Relaxed structures: Be in Pt

A learned potential found and relaxed each structure, and DFT relaxed its atoms further wherever its forces called for that.

Bulk Pt with one Be atom (BePt107), relaxed in r2SCAN:
108
Lattice="11.8194 0 0 0 11.8194 0 0 0 11.8194" pbc="T T T"
Pt 3.951 0.001 0.009
Pt 7.871 0.001 0.009
Pt 1.921 1.92 0.011
Pt 9.902 1.921 0.011
Pt 5.911 1.977 0.007
Pt 3.943 3.944 0.006
Pt 7.878 3.945 0.006
Pt 0.002 3.952 0.009
Pt 1.977 5.912 0.007
Pt 5.91 5.913 0.006
Pt 9.846 5.912 0.007
Pt 0.002 7.872 0.009
Pt 3.943 7.88 0.007
Pt 7.879 7.88 0.006
Pt 5.911 9.846 0.007
Pt 1.92 9.903 0.011
Pt 9.903 9.902 0.011
Pt 1.921 0.001 1.93
Pt 9.903 0.001 1.929
Pt 0.003 1.92 1.929
Pt 0.002 9.902 1.93
Pt 5.911 0.002 1.983
Pt 3.921 1.959 1.964
Pt 7.902 1.959 1.963
Pt 1.959 3.921 1.964
Pt 5.911 3.937 1.977
Pt 9.864 3.921 1.963
Pt 0.002 5.912 1.983
Pt 3.936 5.912 1.978
Pt 7.886 5.912 1.977
Pt 1.959 7.902 1.964
Pt 5.911 7.887 1.978
Pt 9.864 7.902 1.964
Pt 3.921 9.864 1.964
Pt 7.902 9.864 1.964
Pt 3.943 0.002 3.948
Pt 7.879 0.003 3.948
Pt 1.958 1.959 3.927
Pt 5.911 1.975 3.94
Pt 9.864 1.959 3.927
Pt 0.001 3.944 3.948
Pt 3.934 3.934 3.939
Pt 7.889 3.934 3.938
Pt 1.974 5.912 3.941
Pt 5.912 5.911 3.945
Pt 9.848 5.912 3.94
Pt 0.001 7.88 3.948
Pt 3.934 7.889 3.939
Pt 7.889 7.889 3.939
Pt 5.911 9.849 3.941
Pt 1.959 9.865 3.928
Pt 9.864 9.865 3.927
Pt 0.002 0.002 3.957
Pt 1.977 0.002 5.917
Pt 5.91 0.003 5.912
Pt 9.846 0.002 5.916
Pt 0.001 1.977 5.916
Pt 3.935 1.975 5.917
Pt 7.887 1.974 5.917
Pt 1.973 3.936 5.917
Pt 5.912 3.94 5.917
Pt 9.849 3.936 5.917
Pt 0.001 5.913 5.912
Pt 3.94 5.911 5.917
Pt 7.883 5.911 5.917
Pt 1.974 7.887 5.917
Pt 5.912 7.883 5.917
Pt 9.848 7.888 5.917
Pt 0.001 9.846 5.917
Pt 3.936 9.849 5.917
Pt 7.887 9.85 5.917
Pt 0.002 0.002 7.876
Pt 3.944 0.002 7.883
Pt 7.877 0.002 7.882
Pt 1.958 1.959 7.907
Pt 5.911 1.973 7.892
Pt 9.864 1.959 7.907
Pt 0.001 3.946 7.882
Pt 3.933 3.934 7.895
Pt 7.89 3.934 7.896
Pt 1.972 5.912 7.892
Pt 5.911 5.912 7.89
Pt 9.85 5.912 7.892
Pt 0.001 7.879 7.883
Pt 3.933 7.89 7.895
Pt 7.889 7.89 7.895
Pt 1.958 9.865 7.908
Pt 5.911 9.851 7.892
Pt 9.864 9.865 7.907
Pt 1.922 0.001 9.909
Pt 5.911 0.002 9.852
Pt 9.899 0.001 9.906
Pt 0.002 1.925 9.906
Pt 3.92 1.958 9.871
Pt 7.902 1.957 9.871
Pt 1.957 3.921 9.87
Pt 5.911 3.935 9.855
Pt 9.866 3.921 9.871
Pt 0.002 5.912 9.852
Pt 3.935 5.912 9.854
Pt 7.888 5.912 9.855
Pt 1.957 7.903 9.87
Pt 5.911 7.889 9.854
Pt 9.865 7.903 9.871
Pt 0.002 9.901 9.909
Pt 3.92 9.866 9.87
Pt 7.902 9.866 9.87
Be 11.781 0.042 11.669

A periodic bicrystal of Pt with high-angle grain boundaries, with one Be atom (BePt88), relaxed in r2SCAN:
89
Lattice="7.8796 0 0 0 8.8097 0 1.9699 1.3214 20.1639" pbc="T T T"
Pt 2.44 3.289 0.026
Pt 6.4 3.289 0.025
Pt 0.48 7.705 0.03
Pt 4.42 7.705 0.025
Pt 2.448 0.666 0.882
Pt 6.393 0.666 0.883
Pt 0.48 5.074 0.879
Pt 4.42 5.07 0.886
Pt 0.48 2.502 1.792
Pt 4.421 2.499 1.784
Pt 2.449 6.909 1.791
Pt 6.391 6.909 1.793
Pt 2.452 4.232 2.777
Pt 6.388 4.234 2.775
Pt 0.479 8.639 2.791
Pt 4.421 8.638 2.777
Pt 2.452 1.579 3.378
Pt 6.388 1.582 3.382
Pt 0.482 5.982 3.381
Pt 4.419 5.986 3.383
Pt 0.477 3.469 4.619
Pt 4.422 3.466 4.617
Pt 2.452 7.864 4.618
Pt 6.386 7.869 4.62
Pt 2.447 1.857 5.835
Pt 6.387 1.857 5.842
Pt 4.419 6.256 5.845
Pt 8.355 6.256 5.842
Pt 2.448 4.509 6.436
Pt 6.387 4.507 6.442
Pt 4.417 8.914 6.429
Pt 8.358 8.914 6.427
Pt 4.416 2.758 7.442
Pt 8.359 2.759 7.441
Pt 2.447 7.162 7.438
Pt 6.388 7.163 7.441
Pt 2.447 0.926 8.321
Pt 6.388 0.924 8.332
Pt 4.417 5.327 8.34
Pt 8.358 5.328 8.339
Pt 2.447 3.554 9.189
Pt 6.388 3.553 9.193
Pt 4.417 7.963 9.18
Pt 8.358 7.963 9.18
Pt 4.418 1.779 10.072
Pt 8.356 1.779 10.072
Pt 2.447 6.184 10.073
Pt 6.387 6.179 10.071
Pt 2.447 8.821 10.937
Pt 4.413 4.4 10.959
Pt 8.361 4.4 10.959
Pt 6.387 8.816 10.952
Pt 2.447 2.633 11.818
Pt 6.387 2.637 11.821
Pt 4.427 7.042 11.795
Pt 8.348 7.043 11.796
Pt 2.447 5.201 12.702
Pt 6.388 5.207 12.71
Pt 4.42 9.628 12.712
Pt 8.354 9.628 12.712
Pt 2.448 7.91 13.637
Pt 4.435 3.477 13.726
Pt 8.341 3.477 13.726
Pt 6.387 7.885 13.7
Pt 2.448 1.744 14.324
Pt 6.387 1.723 14.328
Pt 4.424 6.149 14.308
Pt 8.351 6.15 14.309
Pt 2.448 4.45 15.539
Pt 6.388 4.546 15.571
Be 2.449 6.819 15.604
Pt 4.431 8.923 15.568
Pt 8.345 8.924 15.568
Pt 2.451 1.923 16.799
Pt 6.39 1.955 16.794
Pt 4.466 6.336 16.818
Pt 8.314 6.335 16.819
Pt 4.418 3.676 17.418
Pt 8.361 3.676 17.418
Pt 6.39 8.11 17.428
Pt 2.45 8.094 17.481
Pt 2.45 5.406 18.414
Pt 6.39 5.392 18.441
Pt 4.425 9.828 18.412
Pt 8.355 9.828 18.412
Pt 2.45 2.838 19.31
Pt 6.39 2.835 19.316
Pt 4.432 7.247 19.327
Pt 8.348 7.247 19.328

A periodic bicrystal of Pt with high-angle grain boundaries, with one Be atom (BePt87), relaxed in r2SCAN:
88
Lattice="7.8796 0 0 0 8.8097 0 1.9699 1.3214 20.1639" pbc="T T T"
Pt 6.39 3.436 0.006
Pt 0.503 5.199 0.813
Pt 4.397 5.199 0.812
Pt 2.45 0.809 0.877
Pt 6.39 0.814 0.875
Pt 6.391 7.027 1.724
Pt 0.5 2.641 1.781
Pt 4.401 2.64 1.78
Pt 2.45 7.035 1.752
Pt 6.391 4.369 2.719
Pt 2.45 4.379 2.765
Pt 0.477 8.77 2.759
Pt 4.424 8.769 2.758
Pt 2.451 1.718 3.393
Pt 6.389 1.726 3.378
Pt 0.472 6.116 3.358
Pt 4.429 6.115 3.353
Pt 0.473 3.497 4.623
Pt 4.427 3.492 4.616
Pt 2.447 7.907 4.613
Pt 6.391 7.906 4.605
Pt 4.417 6.151 5.834
Pt 8.36 6.152 5.844
Pt 2.448 1.735 5.869
Pt 6.389 1.739 5.862
Pt 2.45 4.397 6.455
Pt 6.387 4.401 6.457
Pt 4.421 8.799 6.474
Pt 8.356 8.796 6.482
Pt 4.419 2.664 7.463
Pt 8.358 2.664 7.467
Pt 2.451 7.067 7.46
Pt 6.386 7.066 7.459
Pt 4.419 5.249 8.349
Pt 2.45 0.833 8.381
Pt 6.387 0.833 8.377
Pt 8.358 5.25 8.363
Pt 2.453 3.473 9.22
Pt 6.384 3.473 9.221
Pt 4.419 7.868 9.239
Pt 8.357 7.866 9.243
Pt 4.419 1.698 10.121
Pt 8.357 1.689 10.122
Pt 2.467 6.097 10.126
Pt 6.37 6.096 10.128
Pt 4.418 4.33 11.006
Pt 8.358 4.333 10.988
Pt 2.465 8.722 11.021
Pt 6.372 8.722 11.022
Pt 2.459 2.574 11.864
Pt 6.378 2.574 11.864
Pt 4.418 6.942 11.944
Pt 8.358 6.964 11.857
Pt 2.493 5.153 12.786
Pt 6.344 5.153 12.786
Pt 4.419 9.537 12.764
Pt 8.358 9.533 12.757
Pt 8.359 3.363 13.711
Pt 4.418 3.443 13.817
Pt 2.453 7.764 13.79
Pt 6.384 7.764 13.79
Pt 8.358 6.011 14.326
Pt 2.475 1.619 14.364
Pt 6.362 1.619 14.363
Pt 4.419 6.072 14.722
Pt 2.398 4.442 15.548
Pt 6.44 4.439 15.545
Pt 4.419 8.656 15.572
Pt 8.359 8.934 15.603
Pt 2.434 2.029 16.819
Pt 6.406 2.028 16.819
Pt 8.36 6.468 16.768
Be 4.42 6.537 16.957
Pt 4.42 3.843 17.312
Pt 2.491 8.19 17.384
Pt 6.348 8.19 17.384
Pt 8.359 3.856 17.48
Pt 2.551 5.582 18.248
Pt 6.289 5.582 18.247
Pt 4.42 9.973 18.393
Pt 8.36 9.982 18.441
Pt 4.42 7.36 19.184
Pt 2.468 3.025 19.297
Pt 6.373 3.025 19.297
Pt 8.36 7.359 19.259
Pt 4.42 4.754 20.128
Pt 2.467 9.151 20.139
Pt 6.373 9.151 20.139

A periodic bicrystal of Pt with high-angle grain boundaries, with one Be atom (BePt88), relaxed in r2SCAN:
89
Lattice="7.8796 0 0 0 8.8097 0 1.9699 1.3214 20.1639" pbc="T T T"
Pt 2.45 3.51 0.047
Pt 6.388 3.521 0.053
Pt 2.45 0.856 0.848
Pt 6.389 0.856 0.845
Pt 0.48 5.286 0.883
Pt 4.418 5.286 0.889
Pt 2.453 7.109 1.744
Pt 6.386 7.102 1.736
Pt 0.483 2.713 1.77
Pt 4.416 2.711 1.773
Pt 0.477 8.859 2.718
Pt 4.422 8.86 2.725
Pt 2.452 4.458 2.806
Pt 6.386 4.461 2.785
Pt 6.391 1.794 3.348
Pt 2.448 1.786 3.355
Pt 0.48 6.229 3.358
Pt 4.419 6.234 3.377
Pt 0.477 3.467 4.592
Pt 4.422 3.47 4.601
Pt 2.448 7.898 4.579
Pt 6.391 7.9 4.579
Pt 2.454 1.653 5.821
Pt 6.385 1.652 5.816
Pt 4.42 6.036 5.841
Pt 8.36 6.047 5.814
Pt 2.446 4.301 6.439
Pt 6.393 4.302 6.439
Pt 4.42 8.703 6.416
Pt 8.359 8.707 6.408
Pt 4.42 2.576 7.416
Pt 8.358 2.576 7.409
Pt 2.447 6.975 7.405
Pt 6.392 6.976 7.405
Pt 2.434 0.743 8.301
Pt 6.404 0.744 8.3
Pt 4.42 5.152 8.34
Pt 8.359 5.152 8.308
Pt 2.449 3.374 9.184
Pt 6.389 3.374 9.185
Pt 4.419 7.788 9.157
Pt 8.359 7.779 9.159
Pt 4.419 1.593 10.024
Pt 8.359 1.608 10.052
Pt 2.441 6.015 10.065
Pt 6.397 6.015 10.065
Pt 8.359 4.256 10.947
Pt 2.431 8.669 10.935
Pt 6.407 8.669 10.934
Pt 4.419 4.24 10.971
Pt 2.459 2.504 11.824
Pt 6.378 2.504 11.824
Pt 4.419 6.922 11.764
Pt 8.359 6.889 11.81
Pt 2.466 5.048 12.71
Pt 6.372 5.048 12.711
Pt 4.419 9.487 12.651
Pt 8.358 9.53 12.708
Be 8.358 3.235 12.948
Pt 2.363 7.705 13.667
Pt 6.475 7.705 13.666
Pt 4.419 3.398 13.842
Pt 2.531 1.556 14.295
Pt 6.308 1.556 14.295
Pt 8.359 5.753 14.28
Pt 4.419 6.096 14.286
Pt 8.359 3.018 15.135
Pt 4.419 8.786 15.433
Pt 8.36 9.029 15.581
Pt 2.55 4.714 15.701
Pt 6.289 4.716 15.703
Pt 8.359 6.568 16.691
Pt 2.487 2.147 16.779
Pt 6.352 2.147 16.779
Pt 4.419 6.496 16.785
Pt 6.371 8.29 17.35
Pt 2.467 8.291 17.351
Pt 4.419 3.879 17.512
Pt 8.359 3.969 17.629
Pt 4.42 9.993 18.341
Pt 8.359 1.206 18.37
Pt 2.454 5.662 18.438
Pt 6.384 5.662 18.439
Pt 8.358 7.445 19.25
Pt 2.465 3.032 19.323
Pt 6.374 3.032 19.324
Pt 4.42 7.446 19.29
Pt 2.45 9.204 20.121
Pt 6.388 9.205 20.121

A periodic bicrystal of Pt with high-angle grain boundaries, with one Be atom (BePt96), relaxed in r2SCAN:
97
Lattice="8.3576 0 0 0 8.3576 0 0 -0.8358 21.7002" pbc="T T T"
Pt 0.691 1.132 0.393
Pt 3.47 1.132 0.393
Pt 6.259 1.124 0.388
Pt 4.868 3.461 0.949
Pt 7.651 3.461 0.949
Pt 2.081 3.473 0.973
Pt 0.692 5.881 1.578
Pt 3.469 5.881 1.578
Pt 6.259 5.88 1.57
Pt 2.081 8.182 2.379
Pt 4.861 8.186 2.374
Pt 7.657 8.186 2.374
Pt 0.692 2.077 3.049
Pt 3.469 2.077 3.049
Pt 6.259 2.092 3.033
Pt 4.821 4.427 3.494
Pt 7.698 4.427 3.494
Pt 2.081 4.425 3.555
Pt 0.694 6.735 4.194
Pt 3.468 6.735 4.194
Pt 6.259 6.79 4.189
Be 6.259 4.69 5.241
Pt 2.081 2.535 5.366
Pt 4.865 2.548 5.366
Pt 7.654 2.548 5.366
Pt 0.69 0.24 6.029
Pt 3.471 0.24 6.029
Pt 6.259 0.261 6.046
Pt 2.081 6.243 6.511
Pt 4.857 6.26 6.537
Pt 7.662 6.26 6.537
Pt 0.699 3.986 7.202
Pt 3.462 3.986 7.202
Pt 6.259 3.952 7.308
Pt 2.081 1.676 7.98
Pt 4.859 1.666 7.996
Pt 7.66 1.666 7.996
Pt 0.692 7.679 8.608
Pt 3.47 7.679 8.608
Pt 6.259 7.67 8.619
Pt 2.081 5.348 9.167
Pt 4.858 5.345 9.199
Pt 7.661 5.345 9.199
Pt 0.689 3.055 9.918
Pt 3.473 3.055 9.918
Pt 6.259 3.036 9.956
Pt 4.864 0.737 10.599
Pt 7.654 0.737 10.599
Pt 2.081 0.751 10.593
Pt 0.691 6.748 11.163
Pt 3.47 6.748 11.163
Pt 6.259 6.742 11.175
Pt 2.081 4.438 11.836
Pt 4.865 4.432 11.851
Pt 7.654 4.432 11.851
Pt 0.688 2.148 12.582
Pt 3.474 2.148 12.582
Pt 6.259 2.138 12.599
Pt 2.081 -0.187 13.139
Pt 4.865 -0.191 13.147
Pt 7.654 -0.191 13.147
Pt 0.689 5.817 13.769
Pt 3.472 5.817 13.769
Pt 6.259 5.815 13.776
Pt 2.081 3.503 14.555
Pt 4.865 3.502 14.56
Pt 7.654 3.502 14.56
Pt 0.688 1.243 15.214
Pt 3.473 1.243 15.214
Pt 6.259 1.245 15.224
Pt 2.081 7.267 15.724
Pt 4.867 7.265 15.728
Pt 7.652 7.265 15.728
Pt 0.689 4.971 16.361
Pt 3.472 4.971 16.361
Pt 6.259 4.97 16.362
Pt 2.081 0.809 17.526
Pt 4.864 0.804 17.526
Pt 7.655 0.804 17.526
Pt 0.688 3.098 18.166
Pt 3.473 3.098 18.166
Pt 6.259 3.094 18.162
Pt 2.081 5.434 18.667
Pt 4.866 5.433 18.666
Pt 7.653 5.433 18.666
Pt 0.688 -0.656 19.326
Pt 3.473 -0.656 19.326
Pt 6.259 -0.66 19.324
Pt 2.081 1.661 20.124
Pt 4.866 1.653 20.114
Pt 7.653 1.653 20.114
Pt 0.688 4.06 20.738
Pt 3.473 4.06 20.738
Pt 6.259 4.059 20.729
Pt 2.081 6.403 21.305
Pt 4.865 6.401 21.308
Pt 7.653 6.401 21.308

A periodic bicrystal of Pt with high-angle grain boundaries, with one Be atom (BePt100), relaxed in r2SCAN:
101
Lattice="8.3576 -2.7859 0 2.7859 8.3576 0 0 0 20.2547" pbc="T T T"
Pt 0.068 -0.015 0.023
Pt 2.829 -0.022 0.021
Pt 5.628 0.009 0.034
Pt 8.426 -0.036 0.029
Pt 2.865 2.784 0.031
Pt 5.643 2.769 0.047
Pt 5.645 5.543 0.026
Pt 2.842 5.583 0.027
Pt 8.45 5.567 0.035
Pt 8.415 2.747 0.052
Pt 4.225 -1.398 1.926
Pt 1.445 4.166 1.937
Pt 7.067 -1.404 2.002
Pt 1.442 1.328 1.998
Pt 4.225 1.435 2.009
Pt 6.959 1.383 2.018
Pt 7.018 4.118 2.005
Pt 4.28 4.173 2.001
Pt 9.807 4.22 2.012
Pt 4.176 6.958 2.003
Pt 5.618 -0.071 3.903
Pt 2.871 0.005 3.906
Pt 8.386 0.05 3.9
Pt 2.75 2.768 3.895
Pt 8.45 2.792 3.909
Pt 2.839 5.502 3.907
Pt 5.601 5.626 3.896
Pt 8.324 5.558 3.894
Pt 0.009 0.003 4.245
Pt 5.577 2.791 4.243
Pt 4.173 -1.385 5.912
Pt 9.748 1.4 5.914
Pt 7.451 3.125 6.248
Pt 7.999 -0.865 6.254
Pt 1.884 0.334 6.251
Pt 5.857 0.894 6.257
Pt 3.639 2.472 6.262
Pt 5.208 4.712 6.251
Pt 9.211 5.262 6.263
Pt 3.072 6.469 6.262
Pt 7.798 1.103 8.139
Pt 1.659 2.291 8.148
Pt 7.222 5.082 8.146
Pt 8.317 -2.762 8.231
Pt 6.04 -1.061 8.155
Pt 3.821 0.535 8.16
Pt 5.521 2.807 8.221
Pt 9.392 3.327 8.152
Pt 3.258 4.513 8.156
Pt 5.012 6.68 8.154
Pt 4.114 -1.364 10.134
Pt 8.039 -0.794 10.123
Pt 1.901 0.287 10.137
Pt 5.773 0.848 10.129
Pt 9.683 1.422 10.11
Pt 3.556 2.554 10.126
Pt 7.451 3.068 10.105
Pt 5.254 4.779 10.13
Pt 9.115 5.345 10.122
Pt 2.987 6.428 10.131
Pt 8.284 -2.745 12.026
Pt 5.517 2.814 12.035
Pt 9.332 3.333 12.049
Pt 6.017 -1.056 12.106
Pt 3.807 0.553 12.105
Pt 7.773 1.107 12.108
Pt 1.63 2.309 12.093
Pt 3.234 4.503 12.079
Pt 7.185 5.082 12.109
Pt 4.987 6.693 12.125
Pt 2.885 6.425 13.932
Pt 7.954 -0.848 14.028
Pt 1.86 0.415 14.008
Pt 5.822 0.893 14.013
Pt 3.62 2.5 14.009
Pt 7.439 3.116 14.026
Pt 5.175 4.711 14.036
Pt 9.14 5.282 13.992
Pt 4.164 -1.385 14.381
Pt 9.695 1.376 14.358
Be 4.602 6.844 15.206
Pt 0.016 -0.002 16.031
Pt 5.605 2.74 16.054
Pt 5.663 -0.084 16.384
Pt 8.414 0.029 16.399
Pt 2.938 0.055 16.404
Pt 2.782 2.78 16.403
Pt 8.454 2.777 16.386
Pt 2.864 5.481 16.376
Pt 8.392 5.531 16.42
Pt 5.725 5.479 16.48
Pt 7.088 -1.413 18.306
Pt 1.464 1.334 18.307
Pt 4.259 1.432 18.319
Pt 6.981 1.371 18.304
Pt 4.292 4.15 18.333
Pt 9.836 4.198 18.303
Pt 4.204 6.954 18.287
Pt 4.261 -1.404 18.386
Pt 7.07 4.087 18.362
Pt 1.452 4.169 18.377

A periodic bicrystal of Pt with high-angle grain boundaries, with one Be atom (BePt99), relaxed in r2SCAN:
100
Lattice="8.3576 -2.7859 0 2.7859 8.3576 0 0 0 20.2547" pbc="T T T"
Pt 2.836 -0.03 0.017
Pt 5.637 -0.012 0.037
Pt 8.437 -0.027 0.021
Pt 2.888 2.775 0.018
Pt 5.65 2.75 0.03
Pt 8.418 2.773 0.045
Pt 5.672 5.53 0.036
Pt 2.867 5.573 0.024
Pt 8.452 5.555 0.039
Pt 2.844 8.331 0.037
Pt 1.48 4.165 1.919
Pt 7.075 -1.451 2.031
Pt 1.474 1.314 1.98
Pt 4.274 1.387 2.028
Pt 6.982 1.35 2.025
Pt 4.336 4.143 2.006
Pt 7.089 4.122 2.044
Pt 4.221 6.927 2.012
Pt 7.069 6.926 1.964
Pt 9.826 4.219 2.074
Pt 2.913 -0.029 3.913
Pt 8.463 0.002 3.894
Pt 2.789 2.746 3.881
Pt 8.484 2.708 3.893
Pt 2.906 5.464 3.92
Pt 5.739 5.595 3.896
Pt 5.693 -0.233 3.965
Pt 5.604 2.762 4.21
Pt 2.82 8.314 4.188
Pt 8.461 5.4 4.399
Pt 9.749 1.444 5.921
Pt 4.128 -1.366 5.997
Pt 7.796 -0.984 6.154
Pt 1.843 0.384 6.228
Pt 5.794 0.947 6.249
Pt 7.433 3.283 6.161
Pt 5.135 4.747 6.235
Pt 3.015 6.556 6.237
Pt 3.61 2.513 6.276
Be 9.118 5.392 6.582
Pt 7.795 1.163 8.046
Pt 9.354 3.443 8.038
Pt 6.012 -1.036 8.124
Pt 1.588 2.319 8.108
Pt 3.198 4.565 8.139
Pt 7.209 5.136 8.106
Pt 8.253 -2.724 8.168
Pt 3.798 0.59 8.172
Pt 5.532 2.867 8.211
Pt 4.967 6.722 8.158
Pt 4.122 -1.331 10.121
Pt 8.026 -0.759 10.092
Pt 1.897 0.325 10.133
Pt 5.795 0.915 10.122
Pt 9.666 1.449 10.099
Pt 3.543 2.594 10.121
Pt 7.485 3.129 10.089
Pt 5.22 4.812 10.137
Pt 9.119 5.377 10.115
Pt 2.956 6.467 10.108
Pt 8.313 -2.733 12.029
Pt 5.529 2.863 12.034
Pt 6.052 -1.025 12.093
Pt 3.833 0.569 12.107
Pt 7.799 1.145 12.1
Pt 1.648 2.311 12.111
Pt 9.383 3.359 12.093
Pt 3.224 4.541 12.112
Pt 7.225 5.118 12.109
Pt 5.002 6.709 12.112
Pt 8.005 -0.833 14.018
Pt 1.891 0.354 14.024
Pt 5.862 0.917 14.004
Pt 3.641 2.5 14.012
Pt 7.46 3.151 14.023
Pt 5.209 4.738 14.013
Pt 9.209 5.298 14.006
Pt 3.058 6.491 14.02
Pt 4.178 -1.367 14.366
Pt 9.742 1.415 14.362
Pt 0.009 0.015 16.036
Pt 5.588 2.801 16.034
Pt 5.626 -0.056 16.376
Pt 2.868 0.006 16.384
Pt 8.392 0.054 16.396
Pt 2.756 2.772 16.391
Pt 8.444 2.796 16.378
Pt 2.838 5.508 16.382
Pt 5.606 5.624 16.385
Pt 8.329 5.562 16.39
Pt 7.065 -1.403 18.299
Pt 1.444 1.331 18.304
Pt 4.241 1.426 18.284
Pt 6.973 1.383 18.298
Pt 7.028 4.114 18.304
Pt 4.3 4.162 18.293
Pt 9.81 4.222 18.289
Pt 4.183 6.952 18.293
Pt 4.233 -1.403 18.37
Pt 1.458 4.185 18.37

A periodic bicrystal of Pt with high-angle grain boundaries, with one Be atom (BePt99), relaxed in r2SCAN:
100
Lattice="8.3576 -2.7859 0 2.7859 8.3576 0 0 0 20.2547" pbc="T T T"
Pt 8.292 -2.72 0.046
Pt 2.727 0.029 0.041
Pt 5.567 0.024 0.044
Pt 8.316 -0.009 0.045
Pt 2.764 2.815 0.029
Pt 5.555 2.796 0.019
Pt 8.328 2.819 0.031
Pt 2.748 5.644 0.027
Pt 5.578 5.574 0.014
Pt 8.374 5.642 0.042
Pt 4.2 -1.364 1.903
Pt 9.738 1.414 1.91
Pt 1.23 1.347 2.01
Pt 6.921 1.366 1.958
Pt 4.164 1.473 1.985
Pt 4.216 4.195 1.986
Pt 6.958 4.167 1.986
Pt 9.748 4.379 2.015
Pt 4.113 6.977 1.977
Be 7.123 -1.596 2.571
Pt 5.591 -0.063 3.802
Pt 2.834 0.03 3.854
Pt 8.305 0.049 3.854
Pt 2.692 2.783 3.872
Pt 8.416 2.806 3.851
Pt 2.786 5.533 3.876
Pt 8.304 5.597 3.895
Pt 5.55 5.652 3.88
Pt 5.595 2.785 4.208
Pt 0.018 -0.002 4.263
Pt 4.205 -1.365 5.879
Pt 1.433 4.203 5.913
Pt 1.942 0.321 6.248
Pt 5.937 0.875 6.201
Pt 3.694 2.47 6.222
Pt 7.515 3.116 6.235
Pt 5.284 4.701 6.245
Pt 8.093 -0.85 6.253
Pt 9.259 5.27 6.261
Pt 3.127 6.439 6.26
Pt 6.114 -1.066 8.137
Pt 3.904 0.526 8.137
Pt 7.872 1.095 8.148
Pt 7.299 5.065 8.149
Pt 0.027 0.012 8.231
Pt 1.739 2.278 8.151
Pt 5.6 2.785 8.212
Pt 9.47 3.31 8.155
Pt 3.34 4.489 8.162
Pt 5.085 6.666 8.151
Pt 4.203 -1.378 10.129
Pt 8.121 -0.812 10.134
Pt 1.985 0.269 10.135
Pt 5.854 0.833 10.13
Pt 3.639 2.534 10.134
Pt 7.556 3.049 10.131
Pt 1.421 4.187 10.138
Pt 5.341 4.756 10.132
Pt 9.203 5.327 10.131
Pt 3.066 6.408 10.139
Pt 0.013 0.013 12.043
Pt 5.59 2.797 12.042
Pt 6.102 -1.068 12.12
Pt 3.888 0.528 12.119
Pt 7.86 1.093 12.117
Pt 1.724 2.284 12.119
Pt 9.459 3.312 12.122
Pt 3.322 4.503 12.121
Pt 7.294 5.069 12.11
Pt 5.076 6.669 12.116
Pt 8.052 -0.858 14.022
Pt 1.923 0.338 14.022
Pt 5.907 0.891 14.026
Pt 3.673 2.482 14.026
Pt 7.492 3.123 14.019
Pt 5.271 4.714 14.019
Pt 9.242 5.269 14.024
Pt 3.126 6.466 14.027
Pt 4.182 -1.372 14.379
Pt 9.753 1.413 14.379
Pt 8.351 -2.758 16.04
Pt 5.564 2.807 16.036
Pt 2.818 0.039 16.403
Pt 5.557 -0.026 16.394
Pt 8.328 0.09 16.391
Pt 2.711 2.804 16.387
Pt 8.4 2.823 16.394
Pt 2.772 5.55 16.39
Pt 8.285 5.588 16.385
Pt 5.538 5.661 16.386
Pt 6.989 -1.363 18.291
Pt 1.355 1.377 18.312
Pt 6.899 1.406 18.308
Pt 4.146 1.478 18.296
Pt 6.938 4.143 18.285
Pt 4.213 4.203 18.292
Pt 9.729 4.275 18.304
Pt 4.114 6.988 18.305
Pt 4.168 -1.36 18.377
Pt 9.748 1.44 18.37
